Relaxed structures from a DFT study of these cases:
- the reaction Zr(C2H5)3* + F* + C2H6(g) → Zr(C2H5)4* + HF(g) at a top Zr atom (originally bonded to already come out onto the surface, 6.4 Å from its site, and has 6 F) on fluorinated monoclinic ZrO2(-111), with 18.0 F per nm²
- the reaction Zr(C2H5)4* → Zr vacancy + Zr(C2H5)4(g) at a top Zr atom (originally bonded to already come out onto the surface, 6.4 Å from its site, and has 6 F) on fluorinated monoclinic ZrO2(-111), with 18.0 F per nm²
- the reaction Zr* + 4 F* → Zr vacancy + ZrF4(g) at a top Zr atom (originally bonded to already come out onto the surface, 6.4 Å from its site, and has 6 F) on fluorinated monoclinic ZrO2(-111), with 18.0 F per nm²
- the reaction Zr* + 4 F* + 4 C2H6(g) → Zr vacancy + Zr(C2H5)4(g) + 4 HF(g) at a top Zr atom (originally bonded to already come out onto the surface, 6.4 Å from its site, and has 6 F) on fluorinated monoclinic ZrO2(-111), with 18.0 F per nm²
- the reaction Zr(C2H5)3* + F* + Zn(C2H5)2(g) → Zr(C2H5)4* + ZnF(C2H5)(g) at a top Zr atom (originally bonded to already come out onto the surface, 6.4 Å from its site, and has 6 F) on fluorinated monoclinic ZrO2(-111), with 18.0 F per nm²
- the reaction Zr* + 4 F* + 4 Zn(C2H5)2(g) → Zr vacancy + Zr(C2H5)4(g) + 4 ZnF(C2H5)(g) at a top Zr atom (originally bonded to already come out onto the surface, 6.4 Å from its site, and has 6 F) on fluorinated monoclinic ZrO2(-111), with 18.0 F per nm²
- a top Zr atom (originally bonded to already come out onto the surface, 6.4 Å from its site, and has 6 F) carrying 3 C2H5 (the surface has 3 F fewer) on fluorinated monoclinic ZrO2(-111), with 18.0 F per nm²
- a top Zr atom (originally bonded to already come out onto the surface, 6.4 Å from its site, and has 6 F) carrying 4 C2H5 (the surface has 4 F fewer) on fluorinated monoclinic ZrO2(-111), with 18.0 F per nm²

They can include metastable forms and reference structures, such as a clean host or a free molecule. Learned potentials proposed many of the starting structures, and made any amorphous part.

A slab (C8F44H20O48Zr36), relaxed in r2SCAN+rVV10 with the first 48 atoms held:
156
Lattice="11.9703 0 0 -4.9808 11.1149 0 0 0 30" pbc="T T F"
F 9.416 1.998 6.005
F 3.769 5.708 6.004
F -1.879 9.416 6
F 6.556 1.361 6.582
F 0.907 5.067 6.582
F 7.224 8.771 6.582
F 2.499 2.951 6.812
F 8.819 6.657 6.812
F 3.168 10.36 6.813
F -0.054 2.424 6.918
F 6.268 6.127 6.92
F 0.618 9.832 6.919
F 1.662 0.015 7.116
F 7.983 3.722 7.116
F 2.332 7.427 7.116
F 10.669 0.321 7.457
F 5.018 4.027 7.457
F -0.633 7.733 7.457
Zr 9.733 2.516 7.792
Zr 4.082 6.221 7.793
Zr -1.568 9.925 7.79
O 4.276 0.652 7.855
O -1.375 4.358 7.854
O 4.945 8.062 7.856
Zr 6.382 0.217 8.083
Zr 0.73 3.923 8.081
Zr 7.05 7.628 8.082
Zr 3.832 2.529 8.253
Zr -1.818 6.235 8.253
Zr 4.502 9.94 8.254
F 8.421 0.907 8.529
F 2.77 4.612 8.528
F -2.88 8.319 8.529
Zr 0.496 0.382 8.725
Zr 6.815 4.087 8.724
Zr 1.165 7.793 8.724
F 1.828 2.098 8.913
F 8.149 5.802 8.914
F 2.499 9.507 8.915
O 5.924 2.207 8.965
O 0.273 5.912 8.964
O 6.593 9.617 8.966
O -0.662 2.122 9.224
O 5.658 5.827 9.225
O 0.008 9.533 9.225
O 8.57 3.279 9.473
O 2.92 6.984 9.473
O -2.73 10.69 9.473
O 3.839 2.928 10.216
O -1.81 6.658 10.207
O 4.526 10.404 10.203
O 6.661 0.223 10.548
O 1.006 3.937 10.526
O 7.338 7.631 10.56
O 0.23 0.309 10.819
O 6.551 3.999 10.829
O 0.896 7.705 10.847
Zr 5.568 2.018 11.127
Zr -0.115 5.736 11.166
Zr 6.207 9.439 11.152
Zr -0.267 2.353 11.286
O -1.408 4.149 11.331
Zr 6.035 6.068 11.346
O 4.915 7.864 11.27
O 4.252 0.461 11.379
Zr 0.41 9.767 11.355
Zr 8.612 3.529 11.487
Zr 2.967 7.241 11.519
Zr -2.683 10.974 11.519
O 9.752 1.747 11.631
O 4.068 5.43 11.551
O -1.572 9.16 11.601
Zr 8.466 0.14 11.81
Zr 2.788 3.852 11.783
Zr -2.849 7.566 11.787
O 1.76 1.882 12.11
O 8.094 5.56 12.112
O 2.494 9.298 12.063
O -3.969 9.427 12.338
O 7.328 1.979 12.366
O 1.669 5.67 12.372
O 4.56 2.968 12.704
O -1.186 6.604 12.698
O 5.17 10.294 12.708
F -0.214 2.747 13.375
O 6.023 6.404 13.414
O 0.516 10.072 13.403
O 3.296 7.396 13.633
F 8.804 3.7 13.706
O 2.652 0.046 13.849
O 2.448 3.713 13.915
O -3.292 7.451 13.931
O 8.093 0.004 13.994
F 0.782 7.564 14.128
Zr 7.674 5.532 14.195
Zr 2.218 9.174 14.185
Zr 1.434 1.802 14.27
O 0.201 0.178 14.361
Zr -3.536 9.482 14.532
Zr 7.568 2.016 14.644
F 0.049 5.228 14.572
Zr 2.053 5.723 14.594
Zr 4.545 3.317 14.672
O 6.54 3.859 14.696
F 6.314 8.827 14.686
O 5.61 1.448 14.754
F 9.744 1.732 14.792
Zr -1.248 6.988 14.768
Zr 5.26 10.89 14.772
O -1.538 8.987 14.926
O 4.107 5.304 15.021
Zr -0.559 10.872 15.058
Zr 4.886 7.162 15.192
F 4.026 9.204 15.338
F 9.373 5.553 15.433
F 3.205 1.844 15.498
F 6.799 6.412 15.819
F 1.211 9.867 15.812
F 2.544 7.306 15.869
F 0.672 2.505 15.962
F 1.876 4.758 16.373
F -3.784 9.606 16.407
F 7.742 1.692 16.505
F -0.367 6.949 16.468
H -1.303 3.739 16.599
F 5.522 10.846 16.648
H 4.611 4.118 16.888
F -0.903 10.902 16.918
F 4.869 7.323 17.071
H 4.698 2.324 17.257
H 9.236 3.507 17.58
C -1.678 3.816 17.627
C 4.7 3.341 17.672
H -1.67 4.874 17.896
Zr 1.335 3.377 18.001
H 0.971 0.56 18.131
H 5.711 3.494 18.072
H 2.716 0.825 18.404
H 10.983 1.9 18.387
C 1.722 1.232 18.552
C -0.883 2.971 18.601
C 3.583 3.551 18.689
H 1.712 5.871 18.874
H -0.023 5.631 19.002
H 3.643 4.583 19.057
C 0.941 5.217 19.315
H 3.761 2.891 19.541
H -1.153 3.162 19.639
C 1.44 1.637 19.981
H 1.248 2.74 20.114
H 0.54 1.182 20.394
H 2.283 1.451 20.647
C 1.064 5.178 20.824
H 2.036 4.79 21.143
H 0.295 4.54 21.271
H 0.954 6.17 21.282

A slab (C8F44H20O48Zr36), relaxed in r2SCAN+rVV10 with the first 48 atoms held:
156
Lattice="11.9703 0 0 -4.9808 11.1149 0 0 0 30" pbc="T T F"
F 9.416 1.998 6.005
F 3.769 5.708 6.004
F -1.879 9.416 6
F 6.556 1.361 6.582
F 0.907 5.067 6.582
F 7.224 8.771 6.582
F 2.499 2.951 6.812
F 8.819 6.657 6.812
F 3.168 10.36 6.813
F -0.054 2.424 6.918
F 6.268 6.127 6.92
F 0.618 9.832 6.919
F 1.662 0.015 7.116
F 7.983 3.722 7.116
F 2.332 7.427 7.116
F 10.669 0.321 7.457
F 5.018 4.027 7.457
F -0.633 7.733 7.457
Zr 9.733 2.516 7.792
Zr 4.082 6.221 7.793
Zr -1.568 9.925 7.79
O 4.276 0.652 7.855
O -1.375 4.358 7.854
O 4.945 8.062 7.856
Zr 6.382 0.217 8.083
Zr 0.73 3.923 8.081
Zr 7.05 7.628 8.082
Zr 3.832 2.529 8.253
Zr -1.818 6.235 8.253
Zr 4.502 9.94 8.254
F 8.421 0.907 8.529
F 2.77 4.612 8.528
F -2.88 8.319 8.529
Zr 0.496 0.382 8.725
Zr 6.815 4.087 8.724
Zr 1.165 7.793 8.724
F 1.828 2.098 8.913
F 8.149 5.802 8.914
F 2.499 9.507 8.915
O 5.924 2.207 8.965
O 0.273 5.912 8.964
O 6.593 9.617 8.966
O -0.662 2.122 9.224
O 5.658 5.827 9.225
O 0.008 9.533 9.225
O 8.57 3.279 9.473
O 2.92 6.984 9.473
O -2.73 10.69 9.473
O 3.835 2.919 10.217
O -1.809 6.663 10.21
O 4.522 10.404 10.204
O 6.646 0.195 10.515
O 1.013 3.936 10.538
O 7.335 7.635 10.568
O 0.231 0.309 10.818
O 6.534 4 10.834
O 0.897 7.703 10.848
Zr 5.601 2.015 11.116
Zr -0.127 5.725 11.164
Zr 6.199 9.443 11.156
Zr -0.284 2.354 11.29
O -1.412 4.136 11.32
Zr 6.033 6.063 11.345
O 4.91 7.863 11.275
O 4.256 0.457 11.392
Zr 0.414 9.772 11.363
Zr 8.584 3.48 11.5
Zr 2.961 7.244 11.517
Zr -2.673 10.973 11.511
O 4.057 5.432 11.552
O -1.576 9.156 11.607
O 9.761 1.736 11.697
Zr 8.44 0.151 11.802
Zr 2.79 3.847 11.772
Zr -2.854 7.56 11.786
O 1.754 1.876 12.128
O 8.077 5.562 12.119
O 2.49 9.295 12.085
O -3.969 9.436 12.343
O 1.659 5.667 12.381
O 7.278 1.951 12.472
O 4.567 2.99 12.699
O -1.196 6.589 12.708
O 5.171 10.285 12.714
F -0.206 2.757 13.398
O 6.003 6.393 13.429
O 0.513 10.066 13.432
O 3.286 7.375 13.647
F 8.815 3.701 13.734
O 2.654 0.064 13.87
O 2.443 3.713 13.916
O -3.294 7.457 13.941
O 3.122 11.103 14.024
F 0.767 7.562 14.148
Zr 7.672 5.529 14.185
Zr 2.211 9.171 14.2
Zr 1.432 1.803 14.274
O 0.195 0.197 14.376
Zr -3.539 9.493 14.531
Zr 7.574 2.015 14.647
Zr 4.551 3.306 14.643
F 0.05 5.238 14.62
Zr 2.058 5.72 14.575
O 6.543 3.86 14.7
F 6.32 8.829 14.7
O 5.596 1.454 14.792
F 9.741 1.72 14.84
Zr -1.262 6.997 14.768
Zr 5.245 10.869 14.754
O -1.549 8.995 14.941
O 4.096 5.285 15.068
Zr -0.554 10.873 15.07
Zr 4.884 7.14 15.197
F 9.362 5.558 15.448
F 4.027 9.177 15.352
F 3.197 1.876 15.528
F 6.8 6.407 15.826
F 1.21 9.867 15.838
F 2.517 7.291 15.881
F 0.714 2.515 16.023
F 1.865 4.757 16.399
F -3.781 9.652 16.411
F 7.704 1.712 16.537
H -1.505 3.648 16.478
F -0.453 6.946 16.513
F 5.518 10.834 16.646
H 4.948 3.99 16.882
F -0.913 10.918 16.938
F 4.865 7.302 17.084
H 4.738 2.246 17.367
H 9.048 3.456 17.496
C 10.129 3.665 17.517
C 4.816 3.279 17.717
H 10.938 1.643 17.917
H -1.721 4.675 17.911
Zr 1.445 3.385 17.995
H 1.003 0.545 18.188
H 5.776 3.344 18.241
C -1.159 2.636 18.333
H 2.73 0.878 18.419
C 1.725 1.263 18.576
C 3.628 3.723 18.562
H 0.253 5.716 18.558
H 3.699 4.804 18.736
C 0.586 4.979 19.304
H -1.206 2.707 19.413
H 3.694 3.248 19.549
H 1.592 5.331 19.608
C 1.457 1.685 20.004
H 1.253 2.795 20.116
H -1.368 4.761 20.225
H 0.561 1.237 20.434
C -0.337 4.987 20.509
H 2.3 1.522 20.675
H -0.362 5.959 21.012
H -0.041 4.248 21.26

A slab (C8F44H20O48Zr36), relaxed in r2SCAN+rVV10 with the first 48 atoms held:
156
Lattice="11.9703 0 0 -4.9808 11.1149 0 0 0 30" pbc="T T F"
F 9.416 1.998 6.005
F 3.769 5.708 6.004
F -1.879 9.416 6
F 6.556 1.361 6.582
F 0.907 5.067 6.582
F 7.224 8.771 6.582
F 2.499 2.951 6.812
F 8.819 6.657 6.812
F 3.168 10.36 6.813
F -0.054 2.424 6.918
F 6.268 6.127 6.92
F 0.618 9.832 6.919
F 1.662 0.015 7.116
F 7.983 3.722 7.116
F 2.332 7.427 7.116
F 10.669 0.321 7.457
F 5.018 4.027 7.457
F -0.633 7.733 7.457
Zr 9.733 2.516 7.792
Zr 4.082 6.221 7.793
Zr -1.568 9.925 7.79
O 4.276 0.652 7.855
O -1.375 4.358 7.854
O 4.945 8.062 7.856
Zr 6.382 0.217 8.083
Zr 0.73 3.923 8.081
Zr 7.05 7.628 8.082
Zr 3.832 2.529 8.253
Zr -1.818 6.235 8.253
Zr 4.502 9.94 8.254
F 8.421 0.907 8.529
F 2.77 4.612 8.528
F -2.88 8.319 8.529
Zr 0.496 0.382 8.725
Zr 6.815 4.087 8.724
Zr 1.165 7.793 8.724
F 1.828 2.098 8.913
F 8.149 5.802 8.914
F 2.499 9.507 8.915
O 5.924 2.207 8.965
O 0.273 5.912 8.964
O 6.593 9.617 8.966
O -0.662 2.122 9.224
O 5.658 5.827 9.225
O 0.008 9.533 9.225
O 8.57 3.279 9.473
O 2.92 6.984 9.473
O -2.73 10.69 9.473
O 3.835 2.943 10.215
O -1.804 6.66 10.195
O 4.526 10.407 10.195
O 1.009 3.924 10.524
O 7.334 7.632 10.537
O 6.66 0.231 10.56
O 0.235 0.316 10.82
O 6.555 4.008 10.823
O 0.897 7.704 10.846
Zr -0.08 5.72 11.143
Zr 6.199 9.437 11.145
Zr 5.538 2.041 11.17
Zr -0.252 2.359 11.286
O -1.398 4.159 11.328
Zr 6.03 6.072 11.343
O 4.911 7.861 11.253
O 4.252 0.457 11.364
Zr 0.415 9.77 11.355
Zr 8.622 3.543 11.481
Zr 2.959 7.232 11.535
Zr -2.683 10.984 11.526
O 9.765 1.75 11.618
O 4.076 5.432 11.569
O -1.575 9.16 11.589
Zr -2.857 7.577 11.738
Zr 8.463 0.148 11.794
Zr 2.821 3.844 11.841
O 1.771 1.896 12.11
O 8.094 5.58 12.092
O 2.498 9.3 12.058
O 7.36 2 12.324
O -3.97 9.415 12.308
O 1.658 5.648 12.355
O 4.528 2.946 12.717
O -1.17 6.628 12.67
O 5.164 10.28 12.69
F -0.184 2.788 13.356
O 6.027 6.444 13.413
O 0.505 10.026 13.405
O 3.302 7.411 13.636
F 8.858 3.738 13.677
O 2.667 0.017 13.811
O -3.264 7.456 13.901
O 8.099 0.02 13.965
O 2.455 3.733 14.025
Zr 7.669 5.531 14.175
Zr 2.236 9.184 14.185
O 0.214 0.173 14.257
Zr 1.443 1.81 14.3
F 0.784 7.558 14.257
O 6.554 3.869 14.509
Zr -3.519 9.498 14.504
Zr 7.565 2.028 14.603
F 0.001 5.277 14.612
O 5.661 1.402 14.69
F 9.764 1.751 14.711
Zr 2.067 5.72 14.709
Zr -1.282 7.007 14.656
F 6.367 8.841 14.7
Zr 5.29 10.927 14.73
Zr 4.57 3.35 14.855
O -1.524 8.972 14.939
O 4.092 5.35 15.148
Zr -0.544 10.899 15.058
Zr 4.899 7.199 15.197
F 4.076 9.256 15.291
F 9.387 5.565 15.435
F 3.239 1.738 15.461
F 6.805 6.386 15.816
F 1.234 9.901 15.817
F 0.632 2.359 15.938
F 2.623 7.45 15.882
F -3.73 9.772 16.374
F 7.851 1.917 16.475
F -0.601 6.935 16.609
F 5.539 10.901 16.612
F 5.072 3.193 16.694
H 0.594 4.549 16.744
C 1.549 5.079 16.88
F -0.934 10.854 16.916
H -1.472 3.519 16.951
F 4.967 7.494 17.065
H 1.415 6.085 17.313
H 2.652 3.267 17.365
H 8.787 7.012 17.68
C 2.48 4.264 17.768
H 3.448 4.751 17.886
C -1.531 3.675 18.041
H 9.36 3.79 18.257
Zr -0.805 5.725 18.359
H -1.505 8.843 18.358
H 10.52 1.54 18.495
H 0.11 2.338 18.541
C -2.625 6.975 18.626
C -0.949 2.47 18.775
H 2.069 4.111 18.772
C -2.22 8.391 19.052
H -3.077 9.071 19.084
H 8.66 6.526 19.356
H -1.038 2.574 19.86
H -1.763 8.401 20.046
C 0.334 6.075 20.203
H -1.591 4.945 20.323
H 1.276 5.541 20.32
H 0.481 7.128 20.447
C -0.815 5.433 20.976
H -0.496 4.608 21.613
H -1.388 6.145 21.567

A slab (C8F44H20O48Zr36), relaxed in r2SCAN+rVV10 with the first 48 atoms held:
156
Lattice="11.9703 0 0 -4.9808 11.1149 0 0 0 30" pbc="T T F"
F 9.416 1.998 6.005
F 3.769 5.708 6.004
F -1.879 9.416 6
F 6.556 1.361 6.582
F 0.907 5.067 6.582
F 7.224 8.771 6.582
F 2.499 2.951 6.812
F 8.819 6.657 6.812
F 3.168 10.36 6.813
F -0.054 2.424 6.918
F 6.268 6.127 6.92
F 0.618 9.832 6.919
F 1.662 0.015 7.116
F 7.983 3.722 7.116
F 2.332 7.427 7.116
F 10.669 0.321 7.457
F 5.018 4.027 7.457
F -0.633 7.733 7.457
Zr 9.733 2.516 7.792
Zr 4.082 6.221 7.793
Zr -1.568 9.925 7.79
O 4.276 0.652 7.855
O -1.375 4.358 7.854
O 4.945 8.062 7.856
Zr 6.382 0.217 8.083
Zr 0.73 3.923 8.081
Zr 7.05 7.628 8.082
Zr 3.832 2.529 8.253
Zr -1.818 6.235 8.253
Zr 4.502 9.94 8.254
F 8.421 0.907 8.529
F 2.77 4.612 8.528
F -2.88 8.319 8.529
Zr 0.496 0.382 8.725
Zr 6.815 4.087 8.724
Zr 1.165 7.793 8.724
F 1.828 2.098 8.913
F 8.149 5.802 8.914
F 2.499 9.507 8.915
O 5.924 2.207 8.965
O 0.273 5.912 8.964
O 6.593 9.617 8.966
O -0.662 2.122 9.224
O 5.658 5.827 9.225
O 0.008 9.533 9.225
O 8.57 3.279 9.473
O 2.92 6.984 9.473
O -2.73 10.69 9.473
O 3.844 2.935 10.213
O -1.806 6.663 10.201
O 4.524 10.407 10.198
O 6.662 0.236 10.546
O 1.005 3.935 10.532
O 7.34 7.627 10.553
O 0.228 0.309 10.818
O 6.556 4.002 10.82
O 0.896 7.708 10.844
Zr 5.561 2.022 11.14
Zr -0.106 5.739 11.166
O 4.915 7.861 11.246
Zr 6.203 9.435 11.15
Zr -0.255 2.354 11.284
O -1.403 4.15 11.322
Zr 6.038 6.07 11.341
O 4.253 0.469 11.368
Zr 0.411 9.77 11.362
Zr 8.621 3.537 11.483
Zr 2.965 7.246 11.523
Zr -2.686 10.985 11.528
O 9.759 1.745 11.632
O 4.077 5.431 11.554
O -1.568 9.165 11.602
Zr 8.464 0.14 11.807
Zr 2.795 3.858 11.802
Zr -2.842 7.569 11.778
O 1.767 1.896 12.08
O 8.104 5.559 12.105
O 2.491 9.308 12.058
O 7.34 1.994 12.342
O -3.965 9.417 12.313
O 1.676 5.663 12.355
O 4.566 2.978 12.717
O -1.189 6.606 12.687
O 5.151 10.267 12.697
F -0.209 2.771 13.351
O 6.055 6.436 13.397
O 0.52 10.086 13.401
O 3.313 7.42 13.611
F 8.808 3.706 13.697
O 2.655 0.04 13.816
O 2.45 3.718 13.931
O -3.277 7.455 13.929
O 8.101 0.025 13.989
F 0.782 7.573 14.067
O 0.192 0.179 14.237
Zr 7.696 5.541 14.195
Zr 2.219 9.181 14.195
Zr 1.42 1.817 14.298
F 0.046 5.23 14.537
Zr -3.521 9.498 14.506
Zr 7.57 2.028 14.642
Zr 2.045 5.742 14.627
O 5.637 1.449 14.739
Zr 4.55 3.337 14.707
O 6.539 3.882 14.689
F 6.358 8.844 14.699
Zr 5.283 10.921 14.75
F 9.745 1.752 14.804
Zr -1.232 6.99 14.758
O -1.528 8.992 14.926
O 4.122 5.345 14.961
Zr 4.909 7.193 15.139
Zr -0.565 10.889 15.064
F 4.059 9.227 15.301
F 3.249 1.8 15.428
F 9.398 5.546 15.44
F 6.817 6.433 15.804
F 2.511 7.422 15.814
F 1.212 9.899 15.814
F 0.666 2.338 15.952
F 1.894 4.894 16.392
F -0.291 6.979 16.427
F -3.723 9.835 16.362
F 7.745 1.855 16.521
F 5.556 10.829 16.617
H 4.13 4.22 16.824
F -0.921 10.94 16.921
H 4.961 2.596 17.018
H -0.668 4.177 17.026
F 4.841 7.292 17.022
C 4.385 3.409 17.529
H 2.598 2.185 17.684
H 9.724 2.557 18.138
C -0.631 4.058 18.116
H -0.633 1.874 18.176
H 5.122 3.876 18.186
H 2.002 7.132 18.216
C 3.149 2.931 18.268
C 10.735 2.715 18.531
H -1.208 4.898 18.539
Zr 1.47 4.431 18.796
C 1.998 6.557 19.148
H 3.446 2.428 19.194
H 4.113 5.974 19.212
H 10.669 2.625 19.618
C 3.385 6.547 19.799
H 1.255 7.024 19.806
H 3.816 7.548 19.902
H 3.356 6.104 20.798
H 0.93 2.725 20.874
C 1.172 3.799 20.909
H -0.876 4.518 21.18
H 2.139 3.866 21.43
C 0.094 4.564 21.684
H 0.35 5.621 21.787
H -0.058 4.174 22.696

A slab (C8F44H20O48Zr36), relaxed in r2SCAN+rVV10 with the first 48 atoms held:
156
Lattice="11.9703 0 0 -4.9808 11.1149 0 0 0 30" pbc="T T F"
F 9.416 1.998 6.005
F 3.769 5.708 6.004
F -1.879 9.416 6
F 6.556 1.361 6.582
F 0.907 5.067 6.582
F 7.224 8.771 6.582
F 2.499 2.951 6.812
F 8.819 6.657 6.812
F 3.168 10.36 6.813
F -0.054 2.424 6.918
F 6.268 6.127 6.92
F 0.618 9.832 6.919
F 1.662 0.015 7.116
F 7.983 3.722 7.116
F 2.332 7.427 7.116
F 10.669 0.321 7.457
F 5.018 4.027 7.457
F -0.633 7.733 7.457
Zr 9.733 2.516 7.792
Zr 4.082 6.221 7.793
Zr -1.568 9.925 7.79
O 4.276 0.652 7.855
O -1.375 4.358 7.854
O 4.945 8.062 7.856
Zr 6.382 0.217 8.083
Zr 0.73 3.923 8.081
Zr 7.05 7.628 8.082
Zr 3.832 2.529 8.253
Zr -1.818 6.235 8.253
Zr 4.502 9.94 8.254
F 8.421 0.907 8.529
F 2.77 4.612 8.528
F -2.88 8.319 8.529
Zr 0.496 0.382 8.725
Zr 6.815 4.087 8.724
Zr 1.165 7.793 8.724
F 1.828 2.098 8.913
F 8.149 5.802 8.914
F 2.499 9.507 8.915
O 5.924 2.207 8.965
O 0.273 5.912 8.964
O 6.593 9.617 8.966
O -0.662 2.122 9.224
O 5.658 5.827 9.225
O 0.008 9.533 9.225
O 8.57 3.279 9.473
O 2.92 6.984 9.473
O -2.73 10.69 9.473
O 3.856 2.993 10.186
O -1.815 6.662 10.208
O 4.536 10.396 10.199
O 6.682 0.247 10.53
O 0.987 3.932 10.5
O 7.343 7.63 10.57
O 0.217 0.295 10.834
O 6.555 4.006 10.817
O 0.9 7.722 10.835
Zr 5.551 2.012 11.096
O 4.245 0.464 11.211
Zr -0.111 5.754 11.158
Zr 6.229 9.424 11.162
Zr -0.262 2.354 11.297
O -1.397 4.155 11.333
O 4.914 7.852 11.269
Zr 0.379 9.785 11.342
Zr 6.058 6.061 11.364
Zr 8.619 3.575 11.479
Zr 2.966 7.23 11.524
O 9.748 1.753 11.646
O -1.562 9.167 11.608
Zr -2.693 10.997 11.56
O 4.106 5.421 11.655
Zr 8.47 0.158 11.763
Zr 2.736 3.857 11.756
Zr -2.84 7.572 11.821
O 2.469 9.308 12.043
O 1.732 1.933 12.061
O 8.116 5.569 12.126
O 7.336 2.003 12.342
O 1.673 5.676 12.299
O -3.954 9.398 12.367
O 4.42 2.811 12.638
O -1.125 6.637 12.711
O 5.125 10.263 12.697
F -0.205 2.706 13.388
O 6.136 6.561 13.415
O 0.513 10.235 13.395
O 2.754 0.139 13.64
F 8.952 3.715 13.637
O 3.309 7.46 13.698
O 8.11 0.092 13.943
O 2.45 3.751 13.923
O -3.225 7.429 13.939
O 6.442 3.936 13.987
Zr 2.192 9.299 14.114
O 0.197 0.142 14.188
F 0.855 7.604 14.229
Zr 1.468 1.75 14.343
Zr 7.768 5.481 14.277
Zr 7.566 2.148 14.513
Zr 4.563 3.382 14.509
F 6.286 8.888 14.612
Zr -3.528 9.507 14.63
F 0.075 5.271 14.669
Zr 2.081 5.703 14.742
Zr 5.284 10.942 14.696
Zr -1.214 7.047 14.776
O 5.699 1.593 14.913
O -1.472 9.06 14.895
F 9.658 1.736 15.01
O 4.186 5.34 15.026
Zr 4.967 7.194 14.974
Zr -0.658 10.953 15.155
F 3.97 9.298 15.35
F 3.317 1.949 15.47
F -2.494 5.57 15.469
F 6.688 6.193 15.839
F 1.183 9.841 15.79
F 0.526 2.207 15.933
F 7.871 3.517 15.936
F -2.842 11.019 15.93
F 2.654 7.355 16.118
F -3.826 8.608 16.297
H 7.648 0.596 16.406
F -0.384 7.086 16.521
F 5.729 10.663 16.546
H 1.313 3.904 16.73
C 1.968 4.774 16.762
F 4.487 0.084 17.039
F 4.979 7.643 16.976
H 3.833 3.694 17.186
H 1.366 5.569 17.227
C 7.948 0.784 17.457
H 8.998 1.073 17.466
C 3.202 4.495 17.607
H 3.85 5.368 17.723
H 7.356 1.639 17.795
Zr 3.265 8.502 18.018
C 2.703 10.636 18.258
H 1.616 10.506 18.38
H 0.745 7.834 18.542
H 2.949 4.144 18.611
C 1.63 7.648 19.174
H 1.216 5.529 19.338
H 5.508 8.804 19.334
H 3.098 10.777 19.28
H 4.993 7.165 19.659
C 4.652 8.208 19.701
H 1.676 8.517 19.864
C 1.479 6.369 19.98
H 2.404 6.108 20.501
H 0.69 6.45 20.734
C 4.279 8.612 21.123
H 3.965 9.657 21.183
H 3.455 8.007 21.507
H 5.117 8.495 21.817
